Relaxed structures from a DFT study of an adlayer of (CH3)3CN on Si-terminated Mo5Si3(110)

They can include metastable forms and reference structures, such as a clean host or a free molecule. Learned potentials proposed many of the starting structures, and made any amorphous part.

A slab (C12H27Mo50N3Si40), relaxed in rev-vdW-DF2 with the first 35 atoms held:
132
Lattice="14.0363 0 0 -6.6495 11.9353 0 0 0 25" pbc="T T F"
Si 1.071 0.597 6
Si 3.213 1.79 6
Si 5.356 2.984 6
Si 7.498 4.177 6
Si 9.64 5.371 6
Si -2.254 6.564 6
Si -0.111 7.758 6
Si 2.031 8.951 6
Si 4.173 10.145 6
Si 6.316 11.339 6
Mo 5.286 0.589 7.01
Mo 10.893 0.604 7.01
Mo 1.141 2.991 7.01
Mo 9.571 2.977 7.01
Mo -0.181 5.364 7.01
Mo 5.425 5.378 7.01
Mo -4.326 7.765 7.01
Mo 4.104 7.751 7.01
Mo -5.648 10.138 7.01
Mo -0.042 10.152 7.01
Si 8.089 0.597 7.129
Si -1.662 2.984 7.129
Si 2.622 5.371 7.129
Si 6.907 7.758 7.129
Si -2.845 10.145 7.129
Mo 2.634 0.311 8.058
Mo -0.491 0.882 8.058
Mo 6.918 2.699 8.058
Mo 3.793 3.269 8.058
Mo -2.833 5.086 8.058
Mo 8.078 5.656 8.058
Mo 1.451 7.473 8.058
Mo -1.674 8.043 8.058
Mo 5.736 9.86 8.058
Mo 2.611 10.43 8.058
Mo 7.019 0.002 9.409
Si 4.828 1.387 9.38
Si 1.574 2.186 9.388
Mo 11.313 2.394 9.448
Mo -0.604 3.572 9.446
Si 9.139 3.783 9.388
Si 5.874 4.573 9.38
Mo 3.681 5.959 9.413
Si -0.636 6.156 9.389
Si -3.876 6.972 9.389
Mo 5.84 7.167 9.414
Si 3.653 8.555 9.381
Si 0.396 9.343 9.38
Mo -3.91 9.554 9.44
Mo -1.8 10.725 9.429
Si -6.086 10.938 9.389
Si 4.699 11.748 9.388
Mo 9.127 1.175 9.495
Mo 1.577 4.789 9.499
Mo 7.944 8.333 9.493
Mo 2.631 0.301 10.705
Mo -0.483 0.887 10.701
Mo 6.924 2.65 10.712
Mo 3.776 3.308 10.724
Mo -2.827 5.089 10.701
Mo 8.065 5.671 10.71
Mo 1.475 7.436 10.724
Mo -1.685 8.046 10.705
Mo 5.742 9.843 10.709
Mo 2.573 10.462 10.713
Mo 5.314 0.57 11.736
Mo 5.398 5.398 11.735
Mo 4.108 7.718 11.736
Mo -0.045 10.187 11.736
Mo 10.877 0.57 11.813
Mo 1.17 2.974 11.818
Mo 9.536 2.979 11.812
Si 12.372 2.983 11.789
Mo -0.182 5.399 11.819
Mo 9.701 7.721 11.819
Si -2.864 10.134 11.804
Mo 8.348 10.152 11.818
Si 6.85 7.726 11.938
Si 8.04 0.569 11.957
Si 2.66 5.393 11.959
Si 3.253 1.744 12.705
Si 5.356 2.98 12.719
Si 7.458 4.197 12.682
Si 9.655 5.326 12.719
Si -0.13 7.817 12.704
Si 2.028 8.953 12.716
Si 4.17 10.099 12.684
Si 6.288 11.374 12.718
Si 1.075 0.595 12.775
Si -2.254 6.567 12.775
N 9.308 1.275 13.1
N 1.388 4.685 13.104
N 8.113 8.429 13.092
C 9.294 1.267 14.616
C 1.412 4.695 14.62
C 8.077 8.411 14.608
H 7.197 6.413 14.743
H 5.906 8.636 14.744
H 11.466 1.45 14.765
H 7.13 1.54 14.771
H 0.158 2.914 14.776
H 10.601 3.01 14.765
H -0.752 4.449 14.776
H 3.584 4.492 14.763
H 2.268 6.703 14.766
H -3.794 8.634 14.782
H -4.688 10.178 14.783
H 1.727 11.223 14.771
H 2.698 2.943 14.892
H 8.068 3.059 14.9
H 8.98 6.437 14.907
H 0.485 6.658 14.917
H 6.808 10.176 14.885
H 3.512 11.211 14.9
C 10.56 1.968 15.12
C 0.169 3.958 15.129
C 8.052 6.977 15.148
C -4.713 9.133 15.13
C 6.819 9.106 15.141
C 8.057 1.99 15.159
C 2.674 4.01 15.154
C 1.417 6.128 15.163
C 2.6 11.77 15.159
H 10.57 1.973 16.221
H 0.163 3.954 16.23
H 7.959 7.002 16.244
H 6.796 9.028 16.239
H -4.714 9.131 16.231
H 8.041 1.913 16.257
H 2.693 4.084 16.252
H 1.504 6.102 16.26
H 2.527 11.797 16.256

A slab (C12H27Mo50N3Si40), relaxed in rev-vdW-DF2 with the first 35 atoms held:
132
Lattice="14.0363 0 0 -6.6495 11.9353 0 0 0 25" pbc="T T F"
Si 1.071 0.597 6
Si 3.213 1.79 6
Si 5.356 2.984 6
Si 7.498 4.177 6
Si 9.64 5.371 6
Si -2.254 6.564 6
Si -0.111 7.758 6
Si 2.031 8.951 6
Si 4.173 10.145 6
Si 6.316 11.339 6
Mo 5.286 0.589 7.01
Mo 10.893 0.604 7.01
Mo 1.141 2.991 7.01
Mo 9.571 2.977 7.01
Mo -0.181 5.364 7.01
Mo 5.425 5.378 7.01
Mo -4.326 7.765 7.01
Mo 4.104 7.751 7.01
Mo -5.648 10.138 7.01
Mo -0.042 10.152 7.01
Si 8.089 0.597 7.129
Si -1.662 2.984 7.129
Si 2.622 5.371 7.129
Si 6.907 7.758 7.129
Si -2.845 10.145 7.129
Mo 2.634 0.311 8.058
Mo -0.491 0.882 8.058
Mo 6.918 2.699 8.058
Mo 3.793 3.269 8.058
Mo -2.833 5.086 8.058
Mo 8.078 5.656 8.058
Mo 1.451 7.473 8.058
Mo -1.674 8.043 8.058
Mo 5.736 9.86 8.058
Mo 2.611 10.43 8.058
Mo 7.03 0.008 9.412
Mo 9.134 1.188 9.421
Si 4.835 1.391 9.378
Si 1.599 2.188 9.391
Mo 11.311 2.407 9.419
Mo -0.612 3.568 9.406
Si 9.118 3.789 9.383
Si 5.874 4.57 9.395
Mo 1.566 4.789 9.416
Mo 3.669 5.962 9.427
Si -0.629 6.167 9.379
Si -3.876 6.966 9.401
Mo 5.837 7.173 9.412
Si 3.642 8.559 9.382
Si 0.397 9.336 9.392
Mo -3.913 9.56 9.446
Mo -1.8 10.73 9.425
Si -6.086 10.949 9.395
Si 4.687 11.745 9.384
Mo 7.938 8.341 9.499
Mo -0.483 0.908 10.721
Mo 3.778 3.301 10.733
Mo 11.21 5.068 10.745
Mo -1.69 8.063 10.738
Mo 5.729 9.837 10.73
Mo 2.573 10.451 10.732
Mo 2.639 0.276 10.76
Mo 6.944 2.663 10.758
Mo 8.051 5.671 10.754
Mo 1.486 7.441 10.762
Mo 5.328 0.512 11.725
Mo 10.865 0.625 11.741
Mo 9.569 2.96 11.737
Mo 1.075 3.053 11.744
Mo -0.143 5.287 11.724
Mo 5.417 5.466 11.748
Mo 4.123 7.752 11.744
Mo -0.075 10.236 11.744
Si 8.103 0.61 11.827
Si 12.342 2.975 11.805
Si 2.635 5.383 11.827
Mo 9.655 7.768 11.822
Si -2.885 10.128 11.815
Mo 8.338 10.161 11.828
Si 6.853 7.741 11.96
Si 3.141 1.85 12.681
Si 5.354 3.083 12.678
Si 9.665 5.328 12.745
Si -2.319 6.609 12.705
Si -0.107 7.85 12.687
Si 4.146 10.173 12.741
Si 6.263 11.396 12.712
Si 1.052 0.635 12.796
Si 7.486 4.169 12.781
Si 2.023 8.97 12.783
N 8.088 8.454 13.125
N 4.643 1.769 13.684
N -0.802 6.515 13.686
C 8.043 8.445 14.637
H -0.784 4.006 14.749
H 1.387 5.304 14.741
H 6.747 0.423 14.774
H 7.305 6.391 14.786
H 5.861 8.512 14.768
H -3.855 8.839 14.785
H -4.873 10.299 14.812
H -2.192 11.255 14.801
H 6.646 10.116 14.87
H 9.079 6.541 14.956
C 4.852 1.435 15.125
H 6.911 2.166 15.125
C -0.586 6.142 15.118
H -2.323 4.816 15.154
H 1.409 7.03 15.199
C 8.116 7.017 15.191
C 6.737 9.057 15.154
C -4.805 9.256 15.155
H 3.018 0.269 15.272
C 4.099 0.143 15.441
C 6.349 1.252 15.38
C -1.243 4.785 15.377
C 0.918 6.062 15.388
H 4.828 3.534 15.72
H 3.225 2.747 15.75
H -2.317 7.281 15.797
H -0.795 8.216 15.766
C 4.297 2.599 15.958
C -1.234 7.229 15.986
H 8.012 7.046 16.286
H 6.717 9.005 16.253
H -4.791 9.248 16.257
H 6.526 1.028 16.442
H -1.121 4.503 16.433
H 1.097 5.787 16.438
H -2.4 11.796 16.494
H 4.417 2.396 17.032
H -1.08 7.012 17.053

A slab (C12H27Mo50N3Si40), relaxed in rev-vdW-DF2 with the first 35 atoms held:
132
Lattice="14.0363 0 0 -6.6495 11.9353 0 0 0 25" pbc="T T F"
Si 1.071 0.597 6
Si 3.213 1.79 6
Si 5.356 2.984 6
Si 7.498 4.177 6
Si 9.64 5.371 6
Si -2.254 6.564 6
Si -0.111 7.758 6
Si 2.031 8.951 6
Si 4.173 10.145 6
Si 6.316 11.339 6
Mo 5.286 0.589 7.01
Mo 10.893 0.604 7.01
Mo 1.141 2.991 7.01
Mo 9.571 2.977 7.01
Mo -0.181 5.364 7.01
Mo 5.425 5.378 7.01
Mo -4.326 7.765 7.01
Mo 4.104 7.751 7.01
Mo -5.648 10.138 7.01
Mo -0.042 10.152 7.01
Si 8.089 0.597 7.129
Si -1.662 2.984 7.129
Si 2.622 5.371 7.129
Si 6.907 7.758 7.129
Si -2.845 10.145 7.129
Mo 2.634 0.311 8.058
Mo -0.491 0.882 8.058
Mo 6.918 2.699 8.058
Mo 3.793 3.269 8.058
Mo -2.833 5.086 8.058
Mo 8.078 5.656 8.058
Mo 1.451 7.473 8.058
Mo -1.674 8.043 8.058
Mo 5.736 9.86 8.058
Mo 2.611 10.43 8.058
Si 4.839 1.382 9.4
Si 1.586 2.19 9.377
Mo 11.308 2.389 9.433
Mo -0.613 3.569 9.42
Si 9.125 3.774 9.381
Si 5.866 4.579 9.39
Mo 1.568 4.785 9.426
Mo 3.681 5.959 9.438
Si -0.628 6.167 9.378
Si -3.871 6.963 9.376
Mo 7.968 8.345 9.409
Si 3.652 8.545 9.39
Si 0.396 9.353 9.402
Mo -3.913 9.553 9.408
Si -6.095 10.944 9.377
Si 4.687 11.74 9.383
Mo 0.363 11.933 9.446
Mo 9.119 1.169 9.504
Mo 5.865 7.181 9.496
Mo -1.811 10.718 9.509
Mo 2.634 0.276 10.725
Mo -0.504 0.91 10.709
Mo 6.898 2.672 10.704
Mo 3.788 3.277 10.7
Mo 11.217 5.055 10.704
Mo 8.091 5.685 10.705
Mo 1.449 7.46 10.706
Mo -1.706 8.062 10.732
Mo 5.768 9.855 10.706
Mo 2.577 10.429 10.703
Mo 1.117 3.011 11.732
Mo -0.175 5.332 11.733
Mo 9.69 7.775 11.73
Mo 8.389 10.121 11.734
Mo 10.899 0.588 11.797
Mo 9.559 2.988 11.793
Si 12.369 2.98 11.808
Si 2.629 5.374 11.805
Mo 5.441 5.359 11.813
Mo 4.098 7.771 11.813
Mo 5.265 0.592 11.851
Si 6.955 7.786 11.94
Si -2.924 10.109 11.929
Mo -0.056 10.119 11.852
Si 8.048 0.572 11.954
Si 7.503 4.176 12.647
Si 4.174 10.149 12.647
Si 1.053 0.61 12.733
Si 3.17 1.833 12.696
Si 9.657 5.374 12.744
Si -2.255 6.527 12.721
Si -0.101 7.694 12.724
Si 6.327 11.352 12.744
Si 5.341 2.988 12.77
Si 2.032 8.932 12.759
N 9.35 1.301 13.087
N 5.691 7.08 13.086
N -1.696 10.784 13.115
C 9.416 1.345 14.6
C 5.714 7.095 14.601
H -3.4 9.122 14.622
C -1.838 10.662 14.625
H 11.587 1.609 14.665
H 7.252 1.715 14.727
H 10.669 3.141 14.665
H 7.879 6.811 14.746
H -1.736 8.475 14.678
H 6.645 9.07 14.744
H 2.089 11.198 14.728
H -3.791 11.639 14.73
H 4.399 5.36 14.771
H 3.543 6.925 14.77
H 6.929 5.299 14.886
H 4.86 9.091 14.876
H 4.243 0.802 15.023
C 10.675 2.103 15.036
H 8.263 3.156 14.987
C -2.389 9.29 15.024
H 0.215 10.037 14.977
H 3.833 11.425 15.01
H -0.031 11.804 14.951
C 4.449 6.404 15.119
C 6.951 6.369 15.142
C 5.77 8.53 15.137
C 8.191 2.074 15.172
C -2.792 11.721 15.185
C 2.838 11.86 15.179
C -0.468 10.85 15.266
H 10.719 2.129 16.136
H -2.441 9.227 16.122
H 4.449 6.405 16.22
H 6.973 6.45 16.239
H 5.843 8.509 16.235
H 8.139 1.923 16.26
H -2.905 11.569 16.269
H 2.665 11.889 16.265
H -0.559 10.855 16.363

A slab (C12H27Mo50N3Si40), relaxed in rev-vdW-DF2 with the first 35 atoms held:
132
Lattice="14.0363 0 0 -6.6495 11.9353 0 0 0 25" pbc="T T F"
Si 1.071 0.597 6
Si 3.213 1.79 6
Si 5.356 2.984 6
Si 7.498 4.177 6
Si 9.64 5.371 6
Si -2.254 6.564 6
Si -0.111 7.758 6
Si 2.031 8.951 6
Si 4.173 10.145 6
Si 6.316 11.339 6
Mo 5.286 0.589 7.01
Mo 10.893 0.604 7.01
Mo 1.141 2.991 7.01
Mo 9.571 2.977 7.01
Mo -0.181 5.364 7.01
Mo 5.425 5.378 7.01
Mo -4.326 7.765 7.01
Mo 4.104 7.751 7.01
Mo -5.648 10.138 7.01
Mo -0.042 10.152 7.01
Si 8.089 0.597 7.129
Si -1.662 2.984 7.129
Si 2.622 5.371 7.129
Si 6.907 7.758 7.129
Si -2.845 10.145 7.129
Mo 2.634 0.311 8.058
Mo -0.491 0.882 8.058
Mo 6.918 2.699 8.058
Mo 3.793 3.269 8.058
Mo -2.833 5.086 8.058
Mo 8.078 5.656 8.058
Mo 1.451 7.473 8.058
Mo -1.674 8.043 8.058
Mo 5.736 9.86 8.058
Mo 2.611 10.43 8.058
Mo 7.022 0.008 9.405
Si 4.829 1.39 9.378
Si 1.59 2.187 9.377
Mo 11.312 2.401 9.444
Mo -0.608 3.571 9.421
Si 9.134 3.786 9.392
Si 5.864 4.585 9.394
Mo 1.568 4.785 9.421
Mo 3.679 5.965 9.444
Si -0.63 6.167 9.378
Si -3.864 6.961 9.393
Mo 7.972 8.352 9.405
Si 3.644 8.549 9.393
Si 0.401 9.337 9.393
Mo -3.896 9.563 9.427
Mo -1.796 10.731 9.427
Si -6.088 10.947 9.379
Si 4.688 11.749 9.395
Mo 9.124 1.179 9.498
Mo 5.865 7.188 9.498
Mo 2.651 0.282 10.735
Mo -0.492 0.916 10.712
Mo 6.894 2.676 10.707
Mo 3.766 3.288 10.712
Mo 8.104 5.69 10.719
Mo -1.692 8.075 10.737
Mo 5.767 9.867 10.707
Mo 2.567 10.426 10.721
Mo -2.812 5.047 10.754
Mo 1.473 7.432 10.752
Mo 5.306 0.585 11.742
Mo 1.123 3.021 11.736
Mo -0.134 5.28 11.724
Mo 9.643 7.814 11.748
Mo 8.384 10.122 11.744
Mo -0.051 10.234 11.748
Mo 10.893 0.587 11.821
Mo 9.546 2.987 11.814
Si 12.357 2.97 11.816
Si 2.643 5.376 11.817
Mo 5.438 5.37 11.82
Mo 4.109 7.777 11.815
Si -2.848 10.15 11.837
Si 8.045 0.582 11.936
Si 6.943 7.787 11.936
Si 1.071 0.606 12.749
Si 3.208 1.794 12.746
Si 5.327 2.988 12.749
Si 7.49 4.178 12.654
Si -2.327 6.617 12.679
Si -0.117 7.846 12.679
Si 4.178 10.151 12.658
Si 6.328 11.363 12.744
Si 9.649 5.387 12.78
Si 2.013 8.951 12.777
N 9.295 1.274 13.095
N 5.697 7.088 13.097
N -0.838 6.542 13.692
C 9.261 1.248 14.609
C 5.737 7.106 14.61
H 7.107 1.616 14.74
H 7.903 6.835 14.749
H 6.659 9.086 14.741
H 11.435 1.342 14.798
H 10.627 2.93 14.766
H -0.917 4.079 14.809
H 1.309 5.338 14.811
H 4.43 5.366 14.795
H 3.576 6.931 14.772
H 1.601 11.249 14.753
H 8.116 3.087 14.911
H 6.963 5.316 14.886
H 4.875 9.098 14.888
H 3.384 11.152 14.859
C 10.544 1.896 15.133
C 8.048 2.015 15.149
C -0.657 6.214 15.138
C 4.477 6.414 15.134
C 6.979 6.386 15.145
C 5.79 8.543 15.143
C 2.503 11.749 15.138
H -2.426 4.949 15.212
H 1.34 7.077 15.227
C -1.347 4.883 15.427
C 0.839 6.117 15.433
H -2.37 7.43 15.727
H -0.817 8.309 15.729
C -1.296 7.344 15.956
H 8.013 1.919 16.245
H 10.534 1.915 16.234
H 4.47 6.427 16.235
H 7.002 6.463 16.242
H 5.873 8.524 16.24
H 2.447 11.767 16.236
H -1.227 4.614 16.487
H 1.004 5.867 16.491
H -1.187 7.147 17.033

A slab (C16H36Mo50N4Si40), relaxed in rev-vdW-DF2 with the first 35 atoms held:
146
Lattice="14.0363 0 0 -6.6495 11.9353 0 0 0 25" pbc="T T F"
Si 1.071 0.597 6
Si 3.213 1.79 6
Si 5.356 2.984 6
Si 7.498 4.177 6
Si 9.64 5.371 6
Si -2.254 6.564 6
Si -0.111 7.758 6
Si 2.031 8.951 6
Si 4.173 10.145 6
Si 6.316 11.339 6
Mo 5.286 0.589 7.01
Mo 10.893 0.604 7.01
Mo 1.141 2.991 7.01
Mo 9.571 2.977 7.01
Mo -0.181 5.364 7.01
Mo 5.425 5.378 7.01
Mo -4.326 7.765 7.01
Mo 4.104 7.751 7.01
Mo -5.648 10.138 7.01
Mo -0.042 10.152 7.01
Si 8.089 0.597 7.129
Si -1.662 2.984 7.129
Si 2.622 5.371 7.129
Si 6.907 7.758 7.129
Si -2.845 10.145 7.129
Mo 2.634 0.311 8.058
Mo -0.491 0.882 8.058
Mo 6.918 2.699 8.058
Mo 3.793 3.269 8.058
Mo -2.833 5.086 8.058
Mo 8.078 5.656 8.058
Mo 1.451 7.473 8.058
Mo -1.674 8.043 8.058
Mo 5.736 9.86 8.058
Mo 2.611 10.43 8.058
Si 4.841 1.386 9.393
Si 1.583 2.192 9.368
Mo 11.303 2.394 9.434
Mo -0.615 3.572 9.411
Si 9.128 3.784 9.388
Si 5.871 4.588 9.393
Mo 1.565 4.788 9.414
Mo 3.68 5.965 9.438
Si -0.633 6.17 9.373
Si -3.866 6.955 9.39
Mo 7.968 8.346 9.404
Si 3.643 8.547 9.393
Si 0.394 9.342 9.412
Mo -3.914 9.552 9.405
Si -6.096 10.944 9.373
Si 4.682 11.744 9.389
Mo 0.362 11.934 9.441
Mo 9.115 1.175 9.504
Mo 5.86 7.187 9.497
Mo -1.812 10.723 9.508
Mo 2.627 0.285 10.719
Mo -0.503 0.915 10.705
Mo 6.891 2.684 10.71
Mo 3.782 3.285 10.685
Mo 11.215 5.036 10.748
Mo 8.1 5.689 10.726
Mo 1.468 7.445 10.747
Mo 5.768 9.864 10.71
Mo 2.567 10.419 10.717
Mo -1.709 8.058 10.753
Mo 1.106 3.026 11.717
Mo -0.144 5.278 11.704
Mo 9.654 7.817 11.742
Mo 8.388 10.123 11.73
Mo 5.253 0.608 11.839
Mo 10.891 0.589 11.812
Mo 9.542 2.977 11.807
Si 12.348 2.963 11.799
Si 2.644 5.379 11.799
Mo 5.44 5.367 11.822
Mo 4.107 7.776 11.819
Si 8.037 0.572 11.936
Si 6.949 7.789 11.934
Si -2.912 10.126 11.916
Mo -0.066 10.183 11.86
Si 1.058 0.612 12.738
Si 3.161 1.849 12.679
Si 7.494 4.177 12.665
Si -2.32 6.568 12.689
Si -0.113 7.787 12.68
Si 4.179 10.151 12.651
Si 6.325 11.37 12.745
Si 5.32 3.007 12.763
Si 9.646 5.388 12.779
Si 2.027 8.944 12.784
N 9.312 1.273 13.093
N 5.702 7.09 13.096
N -1.722 10.84 13.126
N -0.832 6.483 13.713
H -0.205 3.907 14.504
H -2.69 8.703 14.528
C 9.307 1.28 14.606
C 5.748 7.122 14.609
H -3.936 9.962 14.644
C -1.895 10.743 14.638
H 7.122 1.276 14.702
H 11.414 1.832 14.735
H 1.557 5.693 14.674
H 7.91 6.812 14.742
H 6.71 9.084 14.723
H 2.217 11.066 14.706
H 10.283 3.216 14.77
H -1.911 4.298 14.841
H 4.403 5.415 14.805
H 3.587 7.002 14.794
H 3.272 0.4 14.882
H 7.854 2.887 14.88
H 6.944 5.313 14.899
H 4.927 9.134 14.869
H 4.959 0.955 15.043
H -0.194 9.411 14.976
C -2.932 9.671 14.989
H 0.206 11.137 14.994
H 3.92 11.486 15.023
C 7.973 1.822 15.132
C 10.438 2.179 15.108
C -0.555 5.976 15.099
C 6.979 6.384 15.147
C 4.478 6.46 15.146
C 5.83 8.562 15.13
C -0.875 4.483 15.16
C 2.88 11.807 15.175
C 4.271 0.126 15.253
C -0.553 10.402 15.285
C 0.922 6.207 15.412
H 1.17 7.282 15.402
H -2.506 6.597 15.853
C -1.44 6.72 16.104
H -1.207 7.791 16.125
H -2.969 9.532 16.081
H 7.932 1.727 16.228
H 10.46 2.171 16.209
H -0.76 4.115 16.191
H 4.484 6.472 16.247
H 7.007 6.473 16.244
H 5.913 8.55 16.227
H 4.197 0.003 16.346
H 2.681 11.81 16.258
H 1.165 5.812 16.41
H -0.646 10.418 16.382
H -1.277 6.312 17.113

A slab (C16H36Mo50N4Si40), relaxed in rev-vdW-DF2 with the first 35 atoms held:
146
Lattice="14.0363 0 0 -6.6495 11.9353 0 0 0 25" pbc="T T F"
Si 1.071 0.597 6
Si 3.213 1.79 6
Si 5.356 2.984 6
Si 7.498 4.177 6
Si 9.64 5.371 6
Si -2.254 6.564 6
Si -0.111 7.758 6
Si 2.031 8.951 6
Si 4.173 10.145 6
Si 6.316 11.339 6
Mo 5.286 0.589 7.01
Mo 10.893 0.604 7.01
Mo 1.141 2.991 7.01
Mo 9.571 2.977 7.01
Mo -0.181 5.364 7.01
Mo 5.425 5.378 7.01
Mo -4.326 7.765 7.01
Mo 4.104 7.751 7.01
Mo -5.648 10.138 7.01
Mo -0.042 10.152 7.01
Si 8.089 0.597 7.129
Si -1.662 2.984 7.129
Si 2.622 5.371 7.129
Si 6.907 7.758 7.129
Si -2.845 10.145 7.129
Mo 2.634 0.311 8.058
Mo -0.491 0.882 8.058
Mo 6.918 2.699 8.058
Mo 3.793 3.269 8.058
Mo -2.833 5.086 8.058
Mo 8.078 5.656 8.058
Mo 1.451 7.473 8.058
Mo -1.674 8.043 8.058
Mo 5.736 9.86 8.058
Mo 2.611 10.43 8.058
Si 4.833 1.393 9.392
Si 1.578 2.188 9.379
Mo 11.313 2.384 9.441
Mo -0.617 3.565 9.423
Si 9.128 3.784 9.393
Si 5.878 4.568 9.372
Mo 1.557 4.786 9.408
Mo 3.676 5.947 9.406
Si -0.646 6.174 9.394
Si -3.872 6.97 9.378
Mo 5.852 7.167 9.403
Mo 7.957 8.346 9.403
Si 3.653 8.552 9.375
Si 0.413 9.333 9.398
Mo -3.902 9.562 9.416
Mo -1.79 10.719 9.424
Si 7.932 10.952 9.394
Si 4.699 11.725 9.408
Mo 0.377 11.933 9.413
Mo 9.127 1.167 9.499
Mo 2.652 0.286 10.734
Mo 11.207 5.071 10.744
Mo 8.064 5.681 10.734
Mo 13.501 0.897 10.779
Mo 6.909 2.672 10.75
Mo 3.774 3.31 10.751
Mo 1.444 7.409 10.772
Mo -1.668 8.096 10.783
Mo 5.777 9.841 10.773
Mo 2.586 10.435 10.768
Mo 1.088 3.063 11.731
Mo -0.135 5.288 11.748
Mo 5.404 5.392 11.714
Mo 4.143 7.663 11.695
Mo 9.663 7.846 11.726
Mo 8.415 10.056 11.747
Mo 5.355 0.54 11.752
Mo 10.875 0.601 11.834
Mo 9.544 2.952 11.802
Si 12.345 2.973 11.808
Si 2.624 5.361 11.8
Si 6.897 7.74 11.793
Si -2.837 10.153 11.822
Mo -0.065 10.208 11.764
Si 8.052 0.576 11.963
Si 1.085 0.5 12.686
Si 3.293 1.744 12.677
Si 7.472 4.233 12.73
Si 9.63 5.311 12.702
Si -2.179 6.521 12.697
Si 1.973 8.94 12.709
Si 4.186 10.143 12.698
Si 5.337 2.984 12.782
Si -0.108 7.747 12.829
Si 6.328 11.315 12.835
N 9.294 1.301 13.124
N 1.804 1.818 13.691
N -3.683 6.645 13.691
N 3.471 8.809 13.714
H 4.795 6.467 14.441
C 9.273 1.328 14.628
H 3.034 6.265 14.626
H 10.653 3.011 14.723
H 8.223 7.977 14.726
H -3.592 9.161 14.716
H 11.438 1.417 14.79
H 7.117 1.661 14.787
H -0.386 2.91 14.821
H 1.724 4.293 14.803
H 1.651 11.322 14.784
H 8.094 3.149 14.943
H 5.867 8.72 14.914
H 3.44 11.271 14.864
C 10.559 1.989 15.124
C 1.628 2.151 15.135
H 3.311 3.543 15.132
C 3.924 6.751 15.053
C -3.892 7.042 15.116
C 3.747 8.27 15.099
C 8.056 2.077 15.183
H 8.108 6.247 15.158
H -2.102 8.295 15.179
C 2.549 11.838 15.163
H -0.318 1.184 15.282
C 2.242 3.526 15.4
C 8.643 7.189 15.371
C -3.184 8.375 15.371
C 0.134 2.174 15.455
H 1.641 8.105 15.625
C 5.038 8.91 15.616
H 1.915 0.075 15.738
H 3.416 1.042 15.714
H 4.935 9.997 15.745
H 10.213 4.986 15.839
H -2.231 5.793 15.784
C 2.341 1.068 15.955
C -3.301 5.941 16.006
C 2.558 8.572 16.02
H 4.073 6.365 16.074
H 2.38 9.645 16.131
H 10.564 2.037 16.225
H 8.04 1.98 16.279
H 2.507 11.853 16.264
H 8.461 7.458 16.422
H -3.325 8.682 16.419
H -0.026 2.443 16.511
H 2.15 3.785 16.466
H 5.311 8.474 16.589
H 2.231 1.265 17.032
H 2.75 8.149 17.017
H -3.401 6.208 17.068
